Relaxed structures: amorphous SiO2/HfO2 with an oxide layer of 75% Ra and 25% Po

Each slab has the added oxide between SiO2 below and HfO2 above. Learned potentials melted, quenched and relaxed it. DFT then relaxed only its middle, for up to 12 steps.

A slab (Hf24O106Po2Ra6Si24), relaxed in r2SCAN:
162
Lattice="10.5 0 0 0 10.5 0 0 0 30" pbc="T T F"
O 6.418 1.572 5.326
O 4.098 6.416 5.328
O 6.151 4.342 5.352
O 1.29 6.825 5.372
O 8.534 3.008 5.499
O 9.166 7.465 5.472
O 7.341 9.453 5.633
O 0.769 2.7 5.898
Si 6.956 3.012 5.896
O 6.619 6.899 5.904
O 4.811 10.078 5.891
O 10.021 4.987 5.961
Si 5.498 5.743 5.96
Si 6.309 0.128 6.086
Si 10.364 6.546 6.102
Si 2.75 7.057 6.067
Si 7.791 7.989 6.186
Si 9.867 3.431 6.307
O 2.774 8.665 6.298
O 2.642 0.963 6.356
Si 3.431 10.082 6.72
Si 2.055 2.389 6.855
O 3.116 3.634 6.875
O 6.863 2.955 7.529
O 5.06 5.32 7.466
O 2.64 6.227 7.46
O 6.517 0.387 7.671
O 10.346 6.828 7.713
Si 3.524 4.917 7.819
O 8.091 8.083 7.794
O 9.66 3.035 7.882
O 3.594 10.123 8.327
O 1.585 2.335 8.413
Si 6.589 1.735 8.556
Si 9.029 7.041 8.633
O 8.13 5.674 8.807
Si 0.243 2.948 9.134
O 3.348 4.521 9.349
O 7.854 1.467 9.52
O 5.321 1.919 9.505
O 6.297 7.197 9.9
Si 3.251 9.828 9.877
O 5.882 4.55 9.988
Si 6.981 5.741 9.951
O 1.711 9.449 10.04
O 0.397 4.25 10.119
O 9.383 7.423 10.138
O 10.231 1.899 10.232
O 9.706 9.952 10.371
Si 9.022 0.889 10.456
O 4.188 8.639 10.451
Si 4.328 4.622 10.631
O 3.52 0.64 10.797
Si 5.657 8.242 10.943
O 6.583 9.619 10.942
Si 4.663 1.727 10.975
Si 0.631 9.737 11.227
O 7.762 5.494 11.366
O 4.23 3.195 11.469
O 4.127 5.819 11.595
Si 9.727 7.3 11.705
Si 0.301 4.388 11.788
O 8.3 0.942 11.945
O 0.421 8.334 12.037
O 5.73 1.257 12.141
O 10.405 5.922 12.137
Si 6.899 0.127 12.181
Po 7.449 3.656 12.166
O 0.957 0.33 12.292
O 9.46 3.56 12.401
O 5.827 7.723 12.476
O 1.496 3.899 12.687
O 8.511 7.753 12.679
Si 7.108 8.103 13.407
O 7.032 9.765 13.544
O 6.646 4.473 13.746
Ra 3.747 5.132 14.016
Ra 0.178 1.822 14.107
O 6.991 7.468 14.84
O 7.986 2.045 14.937
Po 0.813 7.746 15.129
O 2.932 7.769 15.328
O 4.9 2.961 15.388
Hf 6.969 3.522 15.639
O 1.957 2.818 15.886
O 8.508 4.853 15.976
O 9.357 8.003 16.208
O 3.615 0.068 16.343
Hf 3.585 2.049 16.452
O 5.97 5.371 16.515
Hf 7.697 6.626 16.496
O 1.037 9.276 16.49
O 1.017 6.556 16.721
Ra 7.591 0.027 16.774
Hf 3.027 8.86 17.026
Ra 0.061 4.095 17.365
O 6.583 2.981 17.578
O 6.735 7.908 17.692
O 9.604 1.773 17.919
Hf 10.441 7.993 18.048
Hf 5.286 4.512 18.166
O 3.838 2.894 18.282
O 4.16 6.173 18.422
O 9.156 6.438 18.357
O 4.375 9.098 18.581
O 9.678 9.652 18.743
O 1.854 8.3 18.842
Hf 5.54 7.461 19.215
O 2.098 0.444 19.306
Hf 0.168 1.104 19.32
O 6.613 5.407 19.385
O 7.024 10.414 19.432
O 1.247 2.846 19.762
Ra 7.152 2.393 20.136
Ra 2.024 5.798 20.142
Hf 3.132 2.36 20.185
Hf 3.236 9.503 20.197
Hf 8.396 6.063 20.272
Hf 8.322 9.391 20.334
O 7.09 7.741 20.505
O 4.204 3.979 20.661
O 9.372 4.418 20.707
O 9.708 7.641 20.706
O 4.236 0.704 20.767
O 9.463 0.675 20.831
O 4.171 7.78 20.795
O 3.013 2.459 22.431
O 8.263 2.459 22.434
O 3.013 5.961 22.431
O 8.263 5.96 22.433
O 3.014 9.459 22.43
O 8.263 9.457 22.433
O 0.29 2.456 22.633
O 5.542 2.458 22.629
O 0.291 5.956 22.631
O 5.542 5.957 22.628
O 0.291 9.456 22.63
O 5.541 9.459 22.627
Hf 4.43 0.709 22.915
Hf 9.68 0.704 22.918
Hf 4.43 4.209 22.914
Hf 9.679 4.205 22.919
Hf 4.429 7.708 22.913
Hf 9.678 7.705 22.918
Hf 1.766 2.455 24.018
Hf 7.015 2.457 24.018
Hf 1.766 5.955 24.018
Hf 7.016 5.957 24.018
Hf 1.767 9.454 24.017
Hf 7.014 9.457 24.017
O 0.621 0.705 24.443
O 3.063 0.707 24.387
O 5.87 0.708 24.44
O 8.312 0.706 24.391
O 0.621 4.206 24.446
O 3.062 4.208 24.386
O 5.87 4.209 24.442
O 8.311 4.209 24.392
O 0.623 7.705 24.443
O 3.063 7.708 24.389
O 5.871 7.708 24.44
O 8.312 7.708 24.393

A slab (Hf24O106Po2Ra6Si24), relaxed in r2SCAN:
162
Lattice="10.5 0 0 0 10.5 0 0 0 30" pbc="T T F"
O 2.559 4.74 5.245
O 5.259 4.156 5.315
O 4.433 6.752 5.259
O 10.474 4.151 5.582
Si 4.066 5.213 5.693
O 2.59 8.597 5.692
O 5.955 1.586 5.8
O 5.133 9.379 5.755
O 7.864 3.404 5.993
O 10.284 9.016 5.97
Si 4.122 8.143 6.098
Si 6.244 3.152 6.179
Si 1.242 4.993 6.197
O 0.971 6.608 6.228
O 7.634 10.082 6.256
Si 6.064 0.06 6.413
Si 1.165 8.214 6.399
Si 9.262 3.897 6.657
Si 8.955 9.348 6.895
O 3.843 5.244 7.292
O 9.126 5.378 7.299
O 8.441 7.936 7.469
O 5.896 3.523 7.725
O 1.379 4.453 7.748
O 4.256 7.725 7.696
O 5.434 0.229 7.913
O 9.848 2.943 7.872
O 1.408 8.662 7.932
O 6.817 6.023 8.073
Si 8.358 6.497 8.149
O 9.446 10.3 8.109
Si 3.867 6.323 8.486
Si 0.545 3.571 8.846
Si 6.134 4.733 8.786
O 2.028 0.237 9.236
O 2.484 6.312 9.322
Si 1.331 9.293 9.412
Si 6.053 0.082 9.48
O 4.898 5.563 9.495
O 7.455 9.669 9.594
O 8.867 6.651 9.666
Si 9.063 10.082 9.652
O 1.318 2.563 9.797
O 3.856 2.47 9.869
O 10.262 4.461 9.935
O 7.034 4.25 10.029
O 10.309 9.082 10.015
Si 2.567 1.553 10.062
O 6.599 1.421 10.268
O 4.87 10.009 10.445
O 2.16 8.469 10.564
O 9.364 0.792 10.668
Si 9.698 5.734 10.693
Si 2.03 6.88 10.79
O 0.51 6.486 11.276
O 2.782 0.896 11.566
Po 4.039 4.262 11.603
Si 7.201 4.509 11.632
Si 4.17 0.026 11.871
Si 6.722 1.529 11.893
O 8.645 5.257 11.868
O 3.03 6.191 11.857
O 5.885 5.258 12.229
Si 9.498 0.785 12.316
O 7.161 3.039 12.308
O 5.271 1.119 12.499
O 7.86 0.629 12.663
O 10.317 1.989 12.927
O 3.77 9.389 12.886
O 10.146 9.903 12.999
O 3.462 3.833 13.386
Po 1.466 10.348 13.917
Ra 0.528 4.164 14.153
Ra 4.079 7.16 14.312
O 1.609 8.479 14.539
Ra 7.946 9.866 15.379
O 1.971 5.981 15.62
O 5.118 9.031 15.641
O 0.607 0.381 15.651
Ra 5.071 3.291 15.782
O 8.81 4.902 15.847
O 9.466 7.688 16.015
O 2.456 3.095 16.228
Hf 0.925 7.554 16.298
O 7.66 2.569 16.585
O 10.275 2.822 16.611
O 5.783 0.784 16.656
Si 8.88 3.601 16.848
Si 4.687 10.091 16.756
O 3.191 0.243 16.93
Hf 1.39 1.652 17.181
O 4.123 5.17 17.331
Hf 2.265 4.799 17.402
Hf 8.744 6.417 17.444
O 0.475 6.045 17.668
O 6.985 7.259 17.877
O 1.683 8.319 17.931
O 7.897 10.058 17.99
O 4.793 9.28 18.245
Hf 7.014 1.47 18.26
O 8.695 4.447 18.259
O 1.222 0.439 18.747
O 1.599 3.188 18.688
O 5.507 2.664 18.837
O 9.446 7.588 18.953
Hf 6.693 8.937 19.032
Hf 2.851 9.794 19.051
O 8.647 2.104 19.163
O 2.352 5.553 19.513
Hf 1.061 7.154 19.631
O 6.373 0.349 19.916
Ra 5.05 5.504 20.019
O 3.643 0.523 20.318
Hf 8.641 3.725 20.325
O 7.61 5.441 20.344
O 2.637 8.276 20.315
Hf 1.593 3.942 20.52
O 10.395 5.452 20.496
Ra 9.826 0.249 20.6
Hf 5.075 1.798 20.628
Hf 8.786 6.922 20.759
O 7.178 8.222 20.849
O 10.411 2.957 21.126
O 3.463 3.266 21.089
O 6.911 2.98 21.166
O 10.465 8.123 21.16
O 1.683 1.615 22.783
O 5.182 1.616 22.783
O 8.685 1.615 22.783
O 1.682 6.866 22.781
O 5.183 6.867 22.782
O 8.684 6.866 22.78
O 1.683 4.141 22.975
O 5.183 4.141 22.977
O 8.681 4.142 22.975
O 1.682 9.393 22.973
O 5.183 9.393 22.976
O 8.682 9.392 22.975
Hf 3.432 3.026 23.266
Hf 6.932 3.027 23.266
Hf 10.431 3.026 23.265
Hf 3.432 8.277 23.264
Hf 6.932 8.277 23.264
Hf 10.432 8.277 23.263
Hf 1.683 0.362 24.365
Hf 5.183 0.363 24.366
Hf 8.684 0.362 24.366
Hf 1.683 5.612 24.364
Hf 5.183 5.613 24.365
Hf 8.682 5.613 24.364
O 3.432 1.656 24.741
O 6.932 1.655 24.74
O 10.433 1.657 24.74
O 3.432 6.907 24.738
O 6.934 6.906 24.738
O 10.431 6.907 24.738
O 3.433 4.465 24.791
O 6.932 4.465 24.793
O 10.432 4.465 24.788
O 3.432 9.715 24.79
O 6.933 9.714 24.792
O 10.433 9.714 24.789

A slab (Hf24O106Po2Ra6Si24), relaxed in r2SCAN:
162
Lattice="10.5 0 0 0 10.5 0 0 0 30" pbc="T T F"
O 8.712 0.802 5.27
O 3.571 0.845 5.437
O 0.924 1.578 5.384
O 3.072 6.178 5.426
O 9.361 3.34 5.512
O 2.744 3.464 5.526
O 8.337 8.736 5.711
O 6.132 10.405 5.668
Si 9.87 1.815 5.849
O 0.664 5.128 5.833
O 8.807 6.131 5.921
O 4.128 8.732 5.896
Si 2.43 1.911 5.954
Si 7.721 10.218 6.013
Si 2.249 4.91 6.074
Si 4.583 10.281 6.195
Si 9.651 4.77 6.255
Si 3.612 7.319 6.482
Si 8.448 7.494 6.752
O 4.711 6.505 7.36
O 7.008 7.413 7.445
O 9.931 1.533 7.453
O 2.352 7.602 7.491
O 2.51 1.845 7.581
O 7.852 10.403 7.626
O 2.392 4.998 7.699
O 4.439 0.126 7.798
O 9.295 4.494 7.828
O 9.434 7.773 8.029
O 7.606 2.42 8.122
O 6.715 4.896 8.21
Si 6.062 6.389 8.22
Si 8.604 1.15 8.307
Si 2.115 6.365 8.53
Si 3.667 1.329 8.599
Si 7.96 3.932 8.58
O 4.771 2.489 8.975
O 0.704 6.538 9.308
Si 10.265 7.931 9.429
O 5.921 6.837 9.739
O 9.058 1.044 9.843
O 3.175 6.2 9.794
O 0.51 9.234 9.781
O 2.993 0.63 9.88
O 8.383 4.026 10.15
O 4.592 9.034 10.485
Si 4.915 2.556 10.626
O 9.133 7.617 10.723
Si 5.453 7.75 10.931
Si 3.933 10.422 10.963
O 6.052 3.554 11.079
O 5.097 1.025 11.269
O 3.559 3.098 11.302
Si 9.096 1.07 11.441
Si 3.031 6.349 11.375
Si 7.603 3.682 11.541
O 2.011 7.543 11.73
O 6.731 8.189 11.783
Si 8.34 8.489 11.821
O 4.518 6.813 11.918
O 8.535 10.103 11.893
O 8.05 2.177 12.001
O 2.416 5.119 12.247
O 10.476 1.407 12.258
O 2.992 10.078 12.264
Si 3.163 3.71 12.745
O 7.797 4.79 12.656
Si 1.977 8.824 12.676
O 0.475 9.159 12.947
Ra 10.206 5.781 13.076
O 2.103 2.654 13.418
O 8.653 8.023 13.37
Si 0.565 2.085 13.659
O 4.274 4.102 13.809
O 2.759 8.408 14.089
O 10.196 3.322 14.165
Ra 6.208 6.303 14.187
Po 9.582 9.729 14.4
O 5.554 9.244 14.561
Po 3.825 9.992 14.728
O 0.634 0.886 14.801
O 8.774 6.043 15.673
O 0.068 8.568 15.729
O 8.127 9.322 16.056
Ra 3.581 3.777 16.349
Ra 8.924 3.487 16.422
O 3.512 9.275 16.615
O 4.805 6.281 16.748
Hf 8.891 7.63 16.749
O 6.346 2.776 17.002
O 1.802 6.244 17.105
Hf 3.449 7.418 17.393
O 1.457 2.734 17.578
Ra 1.139 10.425 17.591
Ra 6.285 10.097 17.75
O 7.27 7.307 17.881
O 9.938 7.833 18.586
O 4.463 1.549 18.715
O 9.983 4.707 18.825
Hf 0.847 6.336 18.833
Hf 5.983 2.947 18.872
O 4.698 4.678 18.907
O 4.826 8.015 18.893
O 10.087 1.44 18.998
Hf 6.122 6.334 19.123
Hf 0.802 3.085 19.332
O 7.268 4.562 19.279
O 2.344 7.579 19.259
O 7.297 1.797 19.736
O 1.872 4.927 19.814
O 7.941 9.748 19.806
O 2.594 10.066 20.015
Hf 8.896 0.979 20.48
Hf 3.732 1.112 20.492
O 2.373 2.626 20.53
Hf 8.814 4.905 20.522
O 7.59 6.703 20.547
Hf 8.996 8.257 20.455
Hf 3.693 8.432 20.531
Hf 3.628 4.495 20.595
O 4.658 6.381 20.942
O 10.194 6.434 20.913
O 4.938 2.954 21.008
O 9.822 3.063 20.997
O 4.946 9.961 21.039
O 10.145 9.852 21.071
O 3.673 4.685 22.649
O 8.927 4.704 22.649
O 8.93 8.203 22.648
O 3.672 1.198 22.658
O 8.925 1.192 22.657
O 3.678 8.175 22.655
O 6.202 4.694 22.837
O 0.957 8.197 22.848
O 6.203 8.191 22.838
O 0.951 1.194 22.863
O 6.197 1.195 22.853
O 0.95 4.697 22.851
Hf 5.081 2.946 23.139
Hf 10.338 2.947 23.141
Hf 5.082 6.441 23.133
Hf 10.337 6.449 23.134
Hf 5.089 9.94 23.136
Hf 10.338 9.944 23.146
Hf 2.422 1.192 24.247
Hf 7.669 1.196 24.237
Hf 2.422 4.693 24.238
Hf 7.666 4.699 24.229
Hf 2.421 8.188 24.24
Hf 7.671 8.194 24.229
O 3.712 2.946 24.615
O 8.958 2.953 24.603
O 3.711 6.432 24.609
O 8.958 6.453 24.6
O 3.713 9.936 24.603
O 8.961 9.945 24.613
O 1.271 2.947 24.672
O 6.519 2.952 24.662
O 1.268 6.447 24.667
O 6.517 6.445 24.659
O 1.273 9.939 24.677
O 6.522 9.942 24.661

A slab (Hf24O106Po2Ra6Si24), relaxed in r2SCAN:
162
Lattice="10.5 0 0 0 10.5 0 0 0 30" pbc="T T F"
O 4.519 5.859 5.324
O 4.384 8.617 5.426
O 6.736 7.377 5.463
O 4.951 3.143 5.659
O 8.844 5.83 5.802
Si 5.155 7.275 5.847
O 5.227 0.574 5.861
O 8.979 3.137 6.001
O 2.621 10.382 6.113
O 0.638 4.596 6.258
Si 4.517 4.554 6.316
Si 4.161 9.939 6.333
Si 8.043 7.101 6.398
O 8.569 0.456 6.507
Si 9.541 4.578 6.517
O 9.036 8.365 6.46
O 1.422 2.11 6.568
Si 5.426 1.963 6.676
Si 8.461 1.982 7.023
O 3.075 4.313 7.009
Si 1.598 0.597 7.149
Si 1.624 3.633 7.123
O 6.899 2.22 7.242
Si 9.264 9.726 7.297
O 0.322 10.137 7.341
O 5.689 4.797 7.422
O 5.017 7.252 7.474
O 7.51 6.721 7.896
O 4.508 1.939 8.03
O 4.37 9.854 7.972
O 9.303 4.631 8.151
Si 6.006 6.187 8.195
O 9.339 2.092 8.404
O 2.257 0.732 8.627
O 1.1 3.578 8.676
Si 3.866 0.668 8.814
O 8.564 9.489 8.764
Si 10.008 3.449 9.036
O 5.909 6.035 9.786
O 6.463 8.581 10.119
Si 7.657 9.693 10.086
O 6.88 0.601 10.337
O 4.237 0.763 10.358
O 10.067 3.228 10.666
Si 6.535 7.116 10.818
O 8.122 6.888 11.142
O 0.852 0.849 11.337
Si 5.561 0.888 11.27
O 8.629 9.465 11.363
Si 0.761 2.488 11.531
O 2.082 3.413 11.49
O 1.89 6.054 11.582
O 2.685 8.64 11.611
O 5.689 2.322 11.993
O 5.578 7.06 12.135
O 0.033 7.768 12.071
Si 8.9 8.012 12.071
Si 1.629 7.51 12.223
Si 2.463 4.746 12.395
O 4.081 4.853 12.403
O 5.357 10.272 12.45
O 6.643 4.732 12.765
Si 0.83 0.535 12.989
Si 5.33 5.692 13.039
Si 6.56 3.128 13.142
O 0.553 2.199 13.195
O 7.986 2.457 13.334
Po 3.737 9.152 13.298
O 2.428 0.227 13.439
O 8.276 7.995 13.525
O 2.079 7.663 13.8
O 1.844 4.649 13.864
O 10.351 10.196 13.879
Ra 7.543 10.485 14.356
O 5.074 6.131 14.532
O 5.724 3.13 14.551
Ra 9.701 3.967 14.561
Ra 3.244 2.317 15.032
Ra 10.18 7.553 15.158
O 5.068 10.375 15.522
Ra 2.995 6.297 16.216
Po 6.199 4.489 16.31
O 0.757 3.227 16.433
O 7.607 3.174 16.787
O 4.406 3.749 16.836
O 0.84 8.771 16.861
Si 5.418 9.571 16.897
O 7.036 9.135 16.99
O 4.282 8.412 17.076
Ra 0.504 0.741 17.164
O 0.544 6.047 17.27
Hf 0.575 4.309 18.086
O 5.204 10.257 18.397
O 6.09 4.823 18.47
O 2.684 1.89 18.596
O 2.543 4.618 18.56
O 9.146 4.625 18.606
O 9.17 1.914 18.726
O 9.172 7.224 18.665
Hf 0.611 8.093 18.669
O 2.496 7.189 18.795
O 5.871 2.244 18.864
Hf 4.107 3.322 18.941
Hf 7.681 8.527 18.949
Hf 7.668 3.29 19.028
O 5.867 7.579 19.021
O 9.707 9.661 19.113
Hf 3.963 8.602 19.188
O 2.01 9.658 19.221
O 0.614 4.779 20.215
O 7.407 10.053 20.199
Hf 9.224 0.73 20.307
Hf 2.466 0.788 20.296
Hf 5.764 0.762 20.253
Hf 2.406 5.823 20.302
Hf 9.307 5.869 20.279
Hf 5.915 5.972 20.283
O 4.226 4.75 20.412
O 7.571 4.723 20.562
O 4.157 10.031 20.637
O 0.601 1.496 20.719
O 0.577 7.264 20.692
O 7.676 7.286 20.744
O 7.592 2.013 20.78
O 4.092 2.092 20.756
O 4.078 7.25 20.783
O 2.361 0.83 22.432
O 5.853 0.827 22.433
O 9.348 0.827 22.434
O 2.357 6.086 22.407
O 5.85 6.081 22.411
O 9.349 6.082 22.408
O 2.357 3.356 22.617
O 5.853 3.354 22.627
O 9.353 3.353 22.622
O 2.36 8.613 22.605
O 5.862 8.611 22.608
O 9.357 8.611 22.606
Hf 0.606 2.241 22.915
Hf 4.104 2.238 22.919
Hf 7.602 2.24 22.92
Hf 0.608 7.496 22.885
Hf 4.109 7.494 22.887
Hf 7.608 7.493 22.89
Hf 2.356 4.834 23.996
Hf 5.853 4.834 24.003
Hf 9.354 4.834 23.998
Hf 2.36 10.072 24.009
Hf 5.86 10.072 24.012
Hf 9.358 10.072 24.011
O 0.607 0.867 24.384
O 4.106 0.866 24.393
O 7.602 0.868 24.395
O 0.607 3.686 24.432
O 4.101 3.684 24.439
O 7.605 3.686 24.438
O 0.604 6.126 24.357
O 4.102 6.126 24.364
O 7.602 6.126 24.366
O 0.609 8.924 24.423
O 4.111 8.922 24.423
O 7.612 8.923 24.429

A slab (Hf24O106Po2Ra6Si24), relaxed in r2SCAN:
162
Lattice="10.5 0 0 0 10.5 0 0 0 30" pbc="T T F"
O 7.79 6.24 5.271
O 4.939 6.402 5.323
O 10.41 6.859 5.262
O 6.233 4.165 5.497
O 9.533 4.225 5.602
O 2.525 7.428 5.646
O 0.733 9.463 5.633
O 2.498 0.951 5.811
Si 6.339 5.727 5.827
O 10.414 1.648 5.918
O 7.831 2.153 5.893
Si 9.263 5.832 5.854
Si 0.988 7.881 5.982
O 5.089 1.95 6.055
Si 1.001 0.464 6.259
Si 9.294 2.764 6.327
Si 6.422 2.822 6.364
Si 3.802 6.824 6.438
Si 3.625 1.691 6.723
O 2.949 3.075 7.21
O 6.349 5.993 7.433
O 4.55 7.909 7.404
O 3.467 5.588 7.472
O 9.305 6.053 7.478
O 0.857 7.606 7.584
O 1.061 4.887 7.821
O 0.977 0.293 7.865
O 7.126 8.416 7.908
O 3.947 0.714 7.957
O 9.174 3.035 7.951
O 6.599 3.22 7.951
Si 2.572 4.368 8.084
Si 5.906 7.375 8.139
Si 0.24 6.236 8.214
O 9.079 9.995 8.597
O 6.504 0.295 8.701
Si 7.905 3.385 8.928
Si 7.565 9.588 8.927
Si 4.961 0.507 9.15
Si 0.066 10.424 9.167
O 2.961 4.168 9.642
O 8.036 4.817 9.721
O 5.635 7.14 9.698
O 0.249 6.335 9.798
O 0.75 9.178 9.964
O 4.423 9.716 9.971
O 4.849 1.781 10.122
O 7.719 2.333 10.151
O 10.441 1.109 10.273
O 7.409 8.975 10.451
Si 6.413 7.776 10.942
Si 3.132 4.42 11.257
Si 8.104 5.201 11.311
Si 0.469 6.022 11.369
Si 1.022 8.925 11.547
Si 4.092 9.47 11.533
O 7.263 6.576 11.628
Si 4.624 1.841 11.714
O 1.686 5.035 11.706
O 4.302 5.412 11.715
Si 7.566 2.385 11.77
O 2.635 8.887 11.795
Si 10.334 1.132 11.943
O 9.591 5.379 11.869
O 3.538 2.988 11.991
O 5.314 8.442 11.984
O 0.568 7.471 12.076
O 7.557 3.962 12.19
O 4.146 0.394 12.315
O 8.699 1.366 12.307
O 6.114 1.939 12.373
O 0.171 10.038 12.355
O 0.716 2.111 12.753
Po 5.095 6.1 13.66
Po 7.631 9.396 14.071
O 3.307 6.577 14.487
O 6.837 7.599 14.517
O 5.403 4.721 15.001
O 9.089 9.628 15.385
O 6.562 10.332 15.428
Ra 0.711 2.039 15.481
Ra 4.816 1.892 15.575
O 2.8 3.564 15.808
O 8.608 2.262 15.958
Hf 2.671 5.412 16.057
O 0.808 5.666 16.613
Ra 0.446 8.454 16.845
O 3.087 0.556 16.945
Hf 8.247 0.636 16.975
Ra 7.283 4.242 17.09
Ra 5.989 7.941 17.159
O 10.222 0.401 17.522
O 3.652 6.308 17.501
O 6.494 1.508 17.663
O 8.846 6.467 17.764
O 7.597 9.58 18.303
Hf 10.418 5.491 18.47
Hf 3.198 0.404 18.842
O 9.228 3.927 18.869
O 4.829 9.586 18.942
O 5.109 4.241 18.977
O 1.58 9.603 19.018
O 1.821 4.694 19.08
O 8.579 1.296 19.275
O 1.747 1.769 19.442
Hf 3.751 5.64 19.385
Hf 6.543 0.476 19.46
Hf 10.492 0.602 19.56
O 0.373 7.146 19.559
O 5.474 6.92 19.68
O 4.625 1.552 19.758
Ra 8.193 7.309 20.428
Hf 8.607 3.055 20.627
Hf 1.422 3.422 20.645
O 3.1 7.166 20.601
Hf 5.291 3.218 20.679
Hf 1.487 8.413 20.652
Hf 4.793 8.503 20.676
O 6.867 1.952 20.872
O 10.335 2.06 20.983
O 6.546 9.572 21.049
O 10.366 9.684 21.039
O 3.38 4.236 21.093
O 6.955 4.472 21.107
O 10.303 4.598 21.118
O 3.178 9.738 21.108
O 1.54 3.257 22.776
O 5.038 3.256 22.776
O 8.539 3.256 22.777
O 1.537 8.507 22.777
O 5.04 8.507 22.779
O 8.539 8.507 22.779
O 1.54 0.532 22.972
O 5.042 0.531 22.971
O 8.539 0.531 22.976
O 1.543 5.782 22.969
O 5.039 5.781 22.972
O 8.54 5.78 22.975
Hf 3.29 4.667 23.261
Hf 6.788 4.668 23.261
Hf 10.291 4.668 23.26
Hf 3.29 9.919 23.261
Hf 6.789 9.918 23.265
Hf 10.29 9.917 23.263
Hf 1.541 2.004 24.359
Hf 5.04 2.002 24.359
Hf 8.54 2.003 24.361
Hf 1.541 7.252 24.359
Hf 5.039 7.252 24.361
Hf 8.541 7.252 24.361
O 3.29 3.296 24.732
O 6.786 3.295 24.731
O 10.29 3.294 24.73
O 3.286 8.546 24.731
O 6.789 8.545 24.737
O 10.29 8.542 24.734
O 3.291 0.856 24.785
O 6.789 0.855 24.79
O 10.29 0.855 24.786
O 3.291 6.105 24.788
O 6.788 6.106 24.785
O 10.293 6.103 24.785

A slab (Hf24O106Po2Ra6Si24), relaxed in r2SCAN:
162
Lattice="10.5 0 0 0 10.5 0 0 0 30" pbc="T T F"
O 8.519 3.264 5.327
O 7.074 5.351 5.256
O 4.987 6.878 5.416
O 9.658 9.838 5.448
O 0.181 1.954 5.596
O 0.359 4.674 5.608
O 10.15 7.222 5.619
O 5.812 2.971 5.694
O 3.707 4.437 5.731
O 2.232 6.563 5.686
O 7.643 7.976 5.697
Si 7.146 3.866 5.925
Si 6.57 6.749 5.907
Si 9.993 3.36 6.019
Si 3.713 6.039 6.079
Si 9.18 8.419 6.124
Si 0.029 0.477 6.247
Si 0.732 6.16 6.188
O 3.584 1.677 6.339
Si 4.358 3.107 6.428
O 1.559 10.446 6.456
Si 2.772 0.63 7.298
O 7.267 3.893 7.549
O 6.54 6.491 7.495
O 9.819 3.483 7.63
O 9.779 0.637 7.692
O 3.912 6.239 7.683
O 9.44 8.628 7.743
O 0.684 6.24 7.818
O 3.672 9.899 7.899
O 4.418 3.445 7.999
O 2.139 1.494 8.526
Si 8.556 4.02 8.504
Si 5.299 6.483 8.507
O 8.817 5.601 8.827
Si 9.726 9.904 8.768
O 5.311 7.991 9.037
Si 10.383 6.039 9.206
Si 4.503 9.363 9.212
Si 4.498 3.877 9.53
O 8.33 10.072 9.592
O 5.65 10.437 9.648
O 5.245 5.349 9.66
O 0.513 10.205 9.7
Si 1.433 1.059 9.925
O 8.171 3.229 9.857
O 0.565 4.917 10.148
O 0.093 7.392 10.091
O 3.016 3.894 10.151
O 5.499 2.9 10.318
O 0.714 2.405 10.405
O 3.426 8.962 10.351
Si 7.035 10.371 10.514
Si 1.518 3.781 10.791
Si 7.004 2.858 10.943
O 2.484 0.689 11.098
O 7.252 1.281 11.316
Si 0.129 7.952 11.612
Si 2.793 9.696 11.642
O 6.816 9.322 11.733
O 7.361 6.681 11.798
O 9.235 8.735 11.783
O 1.373 8.97 12.033
O 7.05 3.75 12.272
Si 7.796 8.113 12.333
O 1.632 3.866 12.378
Po 5.659 5.455 12.697
O 0.237 6.988 12.887
O 3.792 9.603 12.878
O 4.046 4.289 13.483
Si 2.622 3.486 13.728
O 4.827 7.282 13.827
O 7.842 8.268 13.929
O 2.752 1.945 14.08
Ra 9.695 4.946 14.151
Si 4.108 8.709 14.23
Ra 7.28 0.203 14.328
O 6.832 5.432 14.302
Hf 0.668 8.434 14.465
O 1.693 4.148 14.894
O 2.639 8.433 14.932
O 10.34 10.065 14.977
O 5.101 9.483 15.223
O 0.145 7.02 15.645
Po 6.503 6.969 15.717
Ra 1.337 1.668 16.3
O 5.232 5.731 16.478
O 8.192 6.079 16.451
Ra 2.64 5.784 16.628
O 0.132 4.604 17.343
Hf 9.865 6.49 17.543
Ra 6.976 4.088 18.128
Ra 3.736 9.071 18.1
O 0.953 7.706 18.169
O 5.98 7.732 18.826
O 8.848 7.92 18.827
O 1.99 2.686 18.95
O 1.553 10.482 18.891
O 5.682 10.435 19.033
O 4.911 5.261 19.123
O 9.152 5.422 19.15
O 8.946 10.407 19.131
O 5.155 2.583 19.249
O 8.953 2.709 19.264
O 1.948 5.205 19.273
Hf 0.085 9.154 19.363
Hf 0.154 3.948 19.453
Hf 7.206 9.207 19.512
Hf 3.591 3.845 19.748
O 3.53 7.629 20.299
Hf 5.367 6.61 20.502
Hf 5.186 1.13 20.621
Hf 1.907 1.227 20.582
Hf 9.09 1.293 20.643
Hf 1.914 6.578 20.732
Hf 8.787 6.598 20.743
O 0.195 7.759 20.803
O 0.303 2.462 20.906
O 7.127 5.372 21.039
O 3.597 10.45 21.017
O 7.172 0.338 21.073
O 3.508 2.446 21.142
O 7.225 7.98 21.053
O 0.157 10.44 21.102
O 0.103 5.192 21.154
O 3.603 5.248 21.248
O 1.883 1.168 22.792
O 5.388 1.165 22.791
O 8.886 1.168 22.795
O 1.882 6.419 22.793
O 5.387 6.415 22.789
O 8.888 6.416 22.789
O 1.886 3.889 22.988
O 5.386 3.888 22.982
O 8.887 3.888 22.99
O 1.885 9.141 22.99
O 5.387 9.137 22.985
O 8.885 9.139 22.985
Hf 0.137 5.005 23.277
Hf 3.636 5.003 23.273
Hf 7.137 5.003 23.271
Hf 0.134 10.255 23.277
Hf 3.637 10.253 23.274
Hf 7.136 10.255 23.276
Hf 1.886 2.417 24.377
Hf 5.386 2.417 24.374
Hf 8.885 2.417 24.381
Hf 1.885 7.667 24.378
Hf 5.386 7.665 24.374
Hf 8.885 7.666 24.375
O 3.635 1.121 24.746
O 3.638 6.37 24.747
O 7.137 6.372 24.744
O 0.136 1.122 24.752
O 7.136 1.122 24.751
O 0.136 3.565 24.804
O 3.637 3.562 24.8
O 7.132 3.565 24.802
O 0.134 6.372 24.752
O 0.133 8.815 24.802
O 3.637 8.812 24.801
O 7.135 8.813 24.802
